Relaxed structures: Mo0.75W0.25Se2 on PtSSe

In the stack, the two sheets are strained by up to about 3% to share a cell.

The stack (Mo12Pt13S13Se45W4), relaxed in r2SCAN+rVV10:
87
Lattice="13.1174 0 0 -6.5587 11.36 0 0 0 23.4172" pbc="T T F"
S 7.569 0.291 7.014
S 4.037 1.166 7.014
S 0.505 2.039 7.015
S 10.089 2.913 7.014
S 6.559 3.787 7.012
S 3.026 4.66 7.013
S -0.504 5.534 7.015
S 9.081 6.409 7.013
S 5.55 7.281 7.013
S 2.018 8.157 7.014
S -1.514 9.029 7.015
S -5.045 9.903 7.014
S 4.541 10.777 7.014
Pt 0 0 8.229
Pt 9.586 0.875 8.226
Pt 6.055 1.748 8.225
Pt 2.523 2.621 8.226
Pt -1.008 3.496 8.227
Pt 8.577 4.37 8.226
Pt 5.045 5.242 8.226
Pt 1.514 6.117 8.225
Pt -2.018 6.99 8.225
Pt 7.566 7.864 8.225
Pt 4.036 8.738 8.225
Pt 0.504 9.613 8.224
Pt -3.028 10.486 8.225
Se 2.018 0.585 9.563
Se 11.605 1.455 9.564
Se 8.074 2.332 9.562
Se 4.543 3.206 9.564
Se 1.007 4.076 9.562
Se -2.526 4.952 9.562
Se 7.063 5.825 9.564
Se 3.532 6.696 9.561
Se -0.002 7.572 9.556
Se -3.535 8.45 9.56
Se 6.055 9.32 9.563
Se 2.526 10.193 9.558
Se -1.007 11.073 9.557
Se 0.31 2.064 13.081
Se 3.589 2.062 13.082
Se 6.865 2.063 13.083
Se 10.146 2.064 13.082
Se -1.327 4.903 13.084
Se 1.952 4.906 13.081
Se 5.229 4.904 13.08
Se 8.509 4.902 13.078
Se -2.967 7.74 13.087
Se 0.312 7.744 13.092
Se 3.59 7.747 13.085
Se 6.87 7.742 13.08
Se -4.609 10.58 13.083
Se -1.331 10.58 13.089
Se 1.946 10.585 13.089
Se 5.228 10.584 13.08
Mo 0.306 0.168 14.754
Mo 3.593 0.167 14.756
Mo 6.863 0.168 14.758
Mo 10.152 0.168 14.755
W -1.33 3.009 14.754
Mo 1.949 3.015 14.754
W 5.228 3.01 14.754
Mo 8.508 3.015 14.754
Mo -2.973 5.846 14.755
Mo 0.315 5.847 14.757
Mo 3.586 5.849 14.755
Mo 6.873 5.847 14.754
W -4.609 8.689 14.755
Mo -1.33 8.694 14.759
W 1.95 8.691 14.758
Mo 5.23 8.696 14.755
Se 0.31 2.064 16.426
Se 3.589 2.063 16.426
Se 6.868 2.064 16.426
Se 10.148 2.063 16.426
Se -1.33 4.903 16.427
Se 1.95 4.904 16.428
Se 5.229 4.903 16.426
Se 8.509 4.903 16.428
Se -2.97 7.743 16.427
Se 0.31 7.743 16.427
Se 3.59 7.744 16.426
Se 6.869 7.743 16.426
Se -4.609 10.583 16.427
Se -1.33 10.584 16.429
Se 1.95 10.583 16.427
Se 5.229 10.584 16.428
